Relaxed point defects in MnGe2Se4 (Pnma)

Each is one defect in a periodic cell, named by the atoms that it adds and removes. Nearby atoms may have rearranged, and its site needn't be the most stable one. Unless it was free, the lattice is the bulk crystal's, which may come from another functional.

One Ge vacancy (Ge23Mn12Se48, net moment 1.2 μB), relaxed in r2SCAN:
83
Lattice="0 -8.4296 -6.3264 -13.391 0 -6.3264 0 -8.4296 -25.3058" pbc="T T T"
Se -8 -14.775 -33.309
Se -11.171 -12.385 -33.11
Mn -13.373 -12.604 -31.636
Ge -9.984 -10.571 -31.586
Ge -7.8 -14.712 -31.013
Se -12.429 -10.515 -30.122
Se -5.68 -14.728 -29.911
Se -8.913 -12.892 -29.929
Ge -1.11 -14.723 -29.152
Mn -6.688 -12.616 -28.522
Ge -12.319 -10.49 -27.779
Se -7.731 -10.378 -27.141
Se -4.594 -8.597 -27.099
Se -4.511 -12.3 -26.983
Se -1.022 -14.704 -26.796
Se -11.19 -12.324 -26.769
Se -11.21 -8.64 -26.792
Se -1.015 -10.454 -26.696
Ge -5.648 -10.445 -26.007
Ge -10.136 -10.424 -25.235
Se -12.401 -6.316 -23.864
Se -2.241 -12.9 -23.833
Se -12.444 -10.525 -23.797
Se -2.249 -8.135 -23.826
Se -5.728 -10.492 -23.666
Se -8.917 -8.12 -23.599
Mn -6.662 -12.657 -22.17
Ge -3.234 -10.51 -22.161
Mn -6.674 -8.391 -22.159
Ge -10.1 -6.361 -22.081
Ge -12.203 -10.502 -21.435
Se -4.421 -12.376 -20.696
Se -7.662 -10.572 -20.725
Se -4.458 -8.702 -20.66
Se -7.655 -6.293 -20.65
Se -11.124 -8.648 -20.465
Se -1.05 -10.524 -20.371
Ge -5.548 -10.562 -19.642
Mn -13.28 -8.487 -18.957
Mn -0.018 -8.377 -19.006
Ge -3.405 -6.301 -19.034
Mn -13.38 -4.23 -18.964
Ge -9.756 -10.807 -18.901
Ge -7.773 -6.336 -18.302
Se -12.366 -6.348 -17.566
Se -2.257 -8.143 -17.524
Se -5.708 -10.611 -17.299
Se -8.893 -8.181 -17.306
Se -8.899 -4.501 -17.29
Se -5.666 -6.339 -17.215
Ge -1.133 -6.313 -16.491
Ge -3.354 -10.594 -15.907
Mn -6.698 -8.463 -15.822
Ge -9.981 -6.348 -15.739
Se -4.463 -8.766 -14.364
Se -7.621 -6.353 -14.322
Se -11.155 -8.687 -14.087
Se -0.996 -6.344 -14.135
Se -11.077 -3.965 -14.142
Se -0.925 -10.546 -14.048
Ge -3.315 -6.381 -12.739
Mn -13.355 -8.362 -12.59
Mn -13.299 -4.216 -12.571
Ge -7.908 -6.374 -11.966
Se -2.161 -8.204 -11.214
Se -12.384 -6.317 -11.159
Se -2.239 -4.54 -11.195
Se -8.956 -4.46 -11.068
Se -12.303 -2.117 -11.124
Se -8.806 -8.31 -10.974
Se -5.789 -6.435 -10.851
Ge -1.079 -6.349 -10.154
Mn -6.797 -8.351 -9.48
Mn -6.9 -4.355 -9.398
Ge -12.281 -2.108 -8.777
Se -4.529 -4.011 -8.08
Se -7.729 -2.138 -8.065
Se -0.951 -6.295 -7.815
Ge -5.598 -2.167 -7.019
Ge -3.402 -6.263 -6.365
Se -2.252 -4.44 -4.846
Se -5.66 -2.134 -4.679
Ge -3.321 -2.101 -3.239
